Relaxed structures: amorphous Ge22Sb13Te65

A learned potential made each cell by melting and quenching, and DFT then relaxed it at 0 K.

A cell of the glass, with its volume free (Ge23Sb14Te68), relaxed in r2SCAN+rVV10:
105
Lattice="15.3414 0 0 0 15.3414 0 0 0 15.3414" pbc="T T T"
Te 10.717 14.009 0.194
Ge 13.547 6.499 0.614
Ge 5.637 6.865 0.633
Te 1.617 14.312 0.711
Te 3.786 0.666 1.347
Te 13.473 1.51 1.309
Te 11.135 5.335 1.273
Te 5.448 11.049 1.385
Te 3.294 7.404 1.618
Te 2.403 2.916 1.929
Te 12.686 9.313 1.872
Te 14.416 12.458 2.244
Te 7.482 14.71 2.227
Sb 10.092 0.549 2.252
Te 7.287 3.416 2.252
Sb 10.054 8.366 2.399
Te 7.25 6.157 2.611
Ge 13.905 14.93 2.966
Te 14.556 5.746 3.13
Te 0.962 9.401 3.33
Te 6.698 9.648 3.374
Te 9.321 11 3.412
Ge 12.065 11.814 3.499
Ge 12.075 5.151 3.728
Te 2.624 13.443 3.849
Ge 0.692 15.303 4.213
Te 11.713 14.506 4.406
Te 1.313 2.481 4.471
Sb 13.817 8.421 4.482
Te 3.356 5.82 4.695
Ge 6.309 3.084 4.895
Te 10.766 7.149 4.96
Ge 0.571 11.86 5.116
Te 8.371 1.317 5.215
Ge 2.292 8.134 5.209
Te 12.225 3.067 5.253
Te 4.181 9.962 5.607
Te 13.071 11.063 5.881
Te 4.421 1.43 6.035
Te 6.158 12.981 6.071
Sb 9.704 3.931 6.502
Ge 6.004 7.295 6.457
Sb 3.36 13.808 6.574
Te 0.235 14.392 6.576
Ge 6.575 0.124 6.721
Sb 10.199 10.293 6.802
Te 0.388 7.959 7.026
Te 6.662 4.653 7.122
Te 2.313 11.154 7.343
Sb 3.361 4.905 7.478
Te 0.487 5.16 7.593
Te 9.367 12.809 7.951
Te 12.838 0.214 8.078
Te 11.415 5.68 8.121
Te 7.867 8.709 8.061
Te 4.221 7.353 8.541
Te 1.415 2.113 8.612
Ge 9.177 2.477 8.757
Te 11.728 9.468 9.071
Te 7.38 0.597 9.166
Ge 14.896 0.574 9.711
Ge 11.222 1.462 9.689
Sb 9.728 7.313 9.722
Te 4.492 13.552 9.815
Sb 11.242 12.542 10.043
Te 1.298 13.902 9.951
Te 14.866 11.267 10.336
Te 12.555 3.653 10.41
Te 8.437 4.278 10.535
Te 4.584 3.82 10.616
Te 6.757 11.944 10.572
Te 1.216 7.053 10.71
Sb 1.843 3.25 11.237
Te 13.883 6.961 11.414
Te 10.425 15.103 11.545
Te 3.298 10.192 11.615
Sb 4.968 0.066 11.91
Te 14.208 1.849 11.928
Te 6.576 7.492 11.869
Ge 13.741 9.535 11.993
Te 9.443 11.517 12.032
Ge 10.386 3.713 12.381
Ge 4.693 5.738 12.416
Sb 1.219 12.058 12.429
Te 2.441 0.931 12.761
Ge 5.48 11.12 12.789
Te 10.928 6.322 13.012
Ge 2.447 6.698 12.958
Te 11.507 9.972 13.289
Te 14.064 14.007 13.506
Ge 11.991 0.463 13.815
Te 7.443 1.262 13.787
Te 4.742 13.421 14.011
Sb 8.332 6.678 14.053
Te 15.079 10.024 14.232
Te 14.231 4.263 14.499
Te 1.61 4.7 14.475
Te 3.013 8.805 14.512
Te 5.341 4.547 14.635
Ge 5.923 9.304 14.734
Ge 0.058 0.769 14.815
Te 8.622 9.372 14.879
Sb 7.815 13.941 14.856
Ge 13.118 11.834 15.017
Te 9.244 2.823 15.178

A cell of the glass, with its volume free (Ge22Sb12Te64), relaxed in r2SCAN+rVV10:
98
Lattice="14.8826 0 0 0 14.8826 0 0 0 14.8826" pbc="T T T"
Te 8.224 10.562 0.03
Sb 11.046 14.315 0.027
Ge 0.527 6.847 0.269
Te 6.782 14.797 0.251
Te 13.454 8.995 0.351
Te 0.55 12.185 0.544
Ge 6.83 4.26 0.698
Ge 5.295 6.236 0.655
Te 4.66 10.776 1.007
Sb 8.449 7.69 1.26
Te 9.232 4.92 1.527
Te 12.975 4.937 1.685
Te 14.304 0.706 1.826
Ge 5.959 12.982 1.947
Te 10.065 1.361 2.197
Te 11.552 12.398 2.228
Ge 9.305 11.038 2.301
Te 5.986 2.45 2.38
Te 1.998 3.332 2.753
Te 5.868 7.672 2.752
Te 1.819 8.631 2.85
Sb 2.222 11.528 2.812
Te 4.058 14.334 3.162
Sb 12.582 2.601 3.349
Te 9.858 8.765 3.428
Te 7.567 12.295 3.847
Ge 8.526 3.343 3.905
Sb 4.616 4.614 3.948
Ge 0.775 5.594 3.868
Ge 10.251 14.216 4.039
Te 13.025 7.223 4.507
Te 14.502 11.623 4.594
Ge 14.879 8.989 4.759
Te 0.344 3.185 5.006
Te 10.82 4.338 5.282
Te 7.126 5.275 5.42
Te 12.516 0.186 5.456
Te 3.892 10.716 5.462
Te 2.862 6.571 5.61
Sb 4.66 13.466 5.789
Te 8.108 1.151 5.942
Te 4.104 2.688 6.048
Te 10.918 11.162 5.985
Te 2.06 14.5 6.328
Sb 6.287 9.108 6.448
Sb 1.268 11.79 6.961
Sb 10.506 2.205 7.129
Ge 6.712 3.255 7.197
Te 9.167 7.781 7.229
Ge 11.793 13.23 7.228
Sb 12.327 8.396 7.264
Te 0.423 8.682 7.377
Te 7.508 11.465 7.438
Ge 3.375 4.817 7.459
Te 14.671 0.724 8.728
Te 12.489 5.806 8.682
Te 4.694 8.291 8.699
Te 13.922 12.883 8.816
Te 5.518 5.64 8.946
Ge 9.906 5.954 8.986
Te 10.01 14.153 8.995
Te 1.415 4.311 9.07
Te 8.903 3.596 9.287
Te 6.359 14.704 9.399
Ge 9.226 9.475 9.527
Ge 6.027 12.099 9.496
Te 11.958 10.183 9.729
Te 3.452 11.588 9.704
Ge 3.116 14.538 9.92
Te 3.355 2.595 10.42
Te 12.844 2.095 10.643
Te 14.083 8.674 10.86
Te 9.225 7.218 11.159
Ge 11.309 14.845 11.184
Te 2.292 7.29 11.253
Te 7.08 10.681 11.419
Te 0.978 14.076 11.729
Te 4.991 0.295 11.815
Ge 12.138 6.634 11.818
Ge 4.48 9.654 11.759
Sb 4.579 5.217 12.237
Sb 1.235 2.005 12.482
Te 10.958 3.992 12.478
Te 12.061 12.713 12.517
Te 9.463 1.153 12.656
Te 14.69 5.414 12.833
Ge 14.609 10.322 13.052
Te 6.757 3.385 13.165
Te 6.039 7.511 13.336
Te 4.407 12.112 13.457
Te 1.983 8.729 13.628
Te 8.671 13.264 13.634
Te 11.188 8.049 14.02
Ge 2.24 13.554 13.987
Te 13.594 1.335 14.139
Ge 12.963 3.938 14.169
Te 3.061 1.142 14.506
Te 3.042 5.042 14.813

A cell of the glass, with its volume free (Ge22Sb12Te64), relaxed in r2SCAN+rVV10:
98
Lattice="14.767 0 0 0 14.767 0 0 0 14.767" pbc="T T T"
Sb 8.892 0.667 0.177
Te 11.207 2.46 0.242
Ge 4.317 12.271 0.55
Te 13.867 9.948 0.752
Te 10.88 7.138 1.085
Sb 5.782 3.313 1.242
Te 7.884 5.291 1.419
Te 3.553 7.246 1.707
Te 6.806 12.522 1.705
Te 7.37 9.817 1.91
Ge 11.851 11.524 1.917
Te 13.746 5.162 2.004
Te 7.349 1.314 2.5
Te 0.851 3.051 2.468
Te 3.307 10.91 2.722
Te 2.82 0.478 2.792
Te 13.547 1.205 3.108
Te 10.821 13.838 3.12
Te 14.656 12.528 3.408
Sb 11.087 2.846 3.676
Te 0.01 8.14 3.694
Ge 5.305 9.21 3.789
Te 4.836 4.229 3.853
Te 11.367 9.888 3.875
Ge 2.097 6.318 3.955
Ge 12.723 4.796 4.402
Te 7.318 7.043 4.393
Ge 4.571 12.944 4.395
Ge 8.598 9.875 4.454
Ge 4.037 1.871 4.631
Te 8.566 12.738 4.568
Ge 0.865 14.674 4.94
Sb 1.133 10.457 4.954
Ge 12.457 12.335 5.238
Te 8.644 3.963 5.548
Te 11.405 6.783 5.513
Te 3.475 7.991 5.711
Te 6.077 10.955 5.72
Te 5.942 0.521 5.828
Te 10.202 1.606 5.988
Te 14.625 4.424 6.12
Te 2.681 12.872 6.4
Te 13.223 14.758 6.588
Te 2.471 2.2 6.706
Sb 14.15 7.114 6.815
Sb 6.124 7.051 6.938
Te 13.81 10.71 7.131
Te 10.022 12.552 7.07
Te 4.779 4.512 7.304
Ge 10.496 4.934 7.358
Ge 3.929 0.154 7.836
Te 9.457 9.917 7.774
Ge 6.888 2.799 7.996
Te 2.15 6.593 8.43
Ge 14.036 13.092 8.424
Te 8.756 6.696 8.539
Sb 3.693 10.293 8.526
Te 6.236 12.965 8.754
Te 12.794 2.423 9.337
Te 12.809 6.683 9.339
Ge 7.526 10.712 9.434
Te 9.127 0.865 9.512
Te 1.318 14.296 9.578
Te 1.456 9.025 9.728
Te 5.806 8.76 9.861
Te 7.359 4.721 9.962
Te 5.182 2.131 10.153
Te 12.156 12.79 10.183
Te 1.741 4.465 10.291
Ge 13.907 4.593 10.379
Te 4.27 12.226 10.526
Ge 10.425 2.911 10.777
Ge 7.198 0.848 11.253
Sb 13.862 0.488 11.406
Te 8.875 11.531 11.504
Te 12.11 8.496 12.099
Te 1.199 11.148 12.305
Te 2.732 0.217 12.636
Te 11.11 0.942 12.635
Te 8.244 7.619 12.701
Te 6.993 13.368 12.716
Te 13.283 4.602 12.904
Te 1.418 7.242 12.9
Te 0.654 2.511 13.001
Te 5.021 5.493 12.961
Sb 13.107 11.378 13.077
Te 7.624 2.593 13.219
Te 4.762 10.186 13.61
Ge 10.263 8.828 13.929
Sb 9.733 5.124 13.973
Ge 13.558 7.369 14.174
Ge 1.635 13.02 14.204
Te 4.881 0.211 14.423
Te 13.874 13.907 14.365
Sb 2.728 5.297 14.573
Ge 6.242 7.287 14.632
Te 10.19 11.429 14.609
Sb 2.198 9.382 14.656

A cell of the glass, with its volume free (Ge22Sb14Te66), relaxed in r2SCAN+rVV10:
102
Lattice="15.0913 0 0 0 15.0913 0 0 0 15.0913" pbc="T T T"
Ge 2.531 2.083 0.258
Sb 0.178 13.699 0.384
Te 7.664 4.4 0.514
Te 8.286 8.482 0.469
Ge 10.105 10.411 0.555
Te 12.531 9.496 0.99
Te 6.761 12.141 1.188
Sb 2.984 9.317 1.351
Te 2.909 14.062 1.418
Sb 9.853 14.229 1.482
Te 14.697 2.981 1.632
Te 0.606 7.773 1.611
Te 4.474 6.844 1.687
Ge 2.07 5.296 1.966
Te 4.311 3.215 2.12
Ge 11.501 6.312 2.252
Te 9.388 11.533 2.847
Te 12.32 14.862 2.751
Sb 5.637 0.344 2.933
Te 10.727 3.738 3.119
Te 7.599 6.892 3.142
Te 8.412 0.959 3.241
Te 0.031 11.32 3.255
Te 1.444 0.337 3.749
Te 5.357 12.618 3.678
Ge 13.281 3.642 3.786
Te 13.568 6.231 4.036
Ge 3.053 2.342 4.224
Te 10.075 7.636 4.245
Ge 0.487 8.714 4.206
Te 3.278 9.414 4.312
Sb 12.279 12.29 4.46
Te 6.684 4.716 4.787
Ge 10.944 1.053 5.028
Ge 1.859 11.543 5.128
Te 1.601 4.252 5.244
Te 7.968 13.523 5.477
Te 5.081 1.452 5.641
Te 7.2 9.473 5.813
Te 13.483 1.927 5.858
Sb 9.736 5.01 5.871
Te 3.332 13.702 5.864
Te 4.608 5.972 6.139
Te 12.201 9.78 6.216
Te 14.028 13.559 6.408
Te 10.638 13.787 6.495
Te 9.377 2.344 7.145
Ge 7.071 11.717 7.141
Te 12.267 5.417 7.409
Ge 6.238 7.599 7.367
Te 1.175 10.331 7.384
Ge 13.811 11.221 7.604
Te 2.04 2.878 7.744
Te 4.581 12.135 8.011
Te 0.903 6.9 8.157
Te 8.257 6.14 8.276
Sb 11.864 2.792 8.415
Sb 9.633 8.619 8.694
Ge 1.515 14.492 8.747
Ge 5.62 0.378 9.219
Te 8.658 11.86 9.211
Ge 1.517 4.791 9.481
Te 5.492 8.828 9.568
Te 14.13 0.149 9.682
Te 6.689 2.817 10.001
Te 11.662 6.991 9.993
Te 12.945 11.127 10.048
Ge 0.925 8.752 10.129
Te 3.096 1.17 10.181
Ge 6.348 11.698 10.507
Te 2.147 12.412 10.455
Te 3.839 5.3 10.683
Ge 3.274 7.879 10.791
Te 14.735 3.825 10.998
Te 9.92 15.074 11.077
Ge 8.638 8.534 11.295
Te 10.725 3.783 11.355
Sb 14.545 13.15 11.478
Te 6.22 14.148 11.516
Ge 8.615 2.2 11.551
Te 7.687 6.236 12.14
Sb 11.975 1.371 12.445
Ge 13.526 5.773 12.391
Te 11.01 8.437 12.474
Sb 3.327 14.382 12.458
Te 0.196 7.756 12.611
Te 7.291 10.401 12.733
Te 0.628 0.438 13.347
Te 3.994 8.555 13.287
Te 4.555 1.957 13.495
Sb 13.524 10.352 13.531
Te 9.699 11.978 13.48
Te 12.457 13.217 13.934
Sb 4.547 5.874 14.002
Ge 8.242 2.376 14.06
Sb 9.578 6.266 14.249
Te 1.042 11.284 14.212
Te 1.909 4.751 14.369
Te 4.366 12.343 14.606
Te 13.17 4.428 14.739
Te 6.569 0.513 14.832
Te 10.608 1.736 14.963

A cell of the glass, with its volume free (Ge22Sb12Te64), relaxed in r2SCAN+rVV10:
98
Lattice="14.9522 0 0 0 14.9522 0 0 0 14.9522" pbc="T T T"
Te 9.587 4.468 0.285
Te 6.419 11.712 0.315
Ge 4.437 9.964 0.386
Te 0.526 14.331 0.47
Sb 3.049 4.685 0.566
Te 8.521 0.117 0.791
Te 5.752 3.957 0.982
Ge 13.357 12.462 1.047
Ge 9.689 2.324 1.745
Te 8.474 8.436 1.783
Te 2.163 12.66 2.109
Te 14.765 4.163 2.407
Te 2.238 2.779 2.477
Te 0.812 6.741 2.523
Te 12.023 1.464 2.618
Ge 6.097 8.048 2.939
Te 3.958 9.626 2.893
Sb 6.266 1.149 3.048
Te 14.78 10.969 3.017
Te 10.871 12.769 3.044
Te 5.267 5.551 3.349
Te 12.572 8.948 3.328
Te 11.611 5.225 3.619
Te 8.195 3.046 3.764
Te 14.663 0.102 4.035
Sb 10.103 10.381 4.297
Te 3.471 13.577 4.454
Te 9.422 6.738 4.736
Te 8.006 14.434 4.885
Ge 0.657 6.527 5.098
Sb 13.03 12.898 5.082
Sb 11.246 2.227 5.334
Te 7.259 11.552 5.251
Te 4.997 2.439 5.38
Te 6.894 8.521 5.395
Ge 13.406 5.389 5.526
Ge 12.995 8.908 5.947
Ge 1.37 14.345 5.861
Ge 4.8 6.425 6.051
Te 0.685 8.989 6.119
Te 2.347 5.017 6.401
Te 13.681 3.029 6.525
Ge 6.558 0.803 6.676
Te 11.417 14.694 6.795
Te 11.464 10.755 6.938
Te 9.363 5.513 7.242
Te 4.055 8.621 7.415
Te 1.773 1.366 7.511
Te 12.413 6.837 7.473
Te 0.268 12.588 7.458
Te 5.074 13.704 7.456
Te 6.558 5.027 7.776
Sb 6.936 11.158 8.216
Te 8.338 1.602 8.475
Te 8.574 8.769 8.472
Sb 1.776 7.397 8.644
Ge 13.799 14.773 8.66
Ge 3.483 0.116 9.019
Te 9.288 12.402 9.172
Ge 3.438 11.216 9.328
Sb 6.368 7.378 9.648
Te 11.606 1.908 9.977
Te 4.471 2.251 10.025
Te 14.73 4.609 10.011
Te 1.244 9.849 10.224
Te 12.734 12.814 10.288
Ge 6.848 1.435 10.614
Te 3.5 6.049 10.678
Te 11.725 9.165 10.709
Ge 9.172 10.153 10.816
Te 2.677 13.371 10.871
Te 9.983 4.961 11.018
Te 5.365 10.241 11.069
Te 0.503 0.811 11.221
Ge 13.677 2.655 11.407
Sb 10.925 14.552 11.594
Te 7.126 14.024 11.764
Ge 1.416 5.145 12.021
Te 7.877 6.531 11.969
Sb 12.558 6.292 12.187
Sb 3.003 8.655 12.288
Ge 14.559 13.525 12.642
Te 7.103 2.999 12.747
Ge 4.654 12.842 12.941
Ge 10.193 2.997 13.024
Te 2.284 3.073 13.338
Ge 11.769 9.718 13.277
Te 0.496 7.162 13.412
Te 12.917 3.771 13.657
Ge 6.652 0.65 13.892
Te 10.022 11.529 13.921
Te 12.536 14.916 13.903
Te 2.526 11.107 13.962
Sb 7.899 9.578 14.142
Te 14.036 10.514 14.127
Te 11.229 7.428 14.44
Te 5.136 7.675 14.37
Te 4.231 0.131 14.634
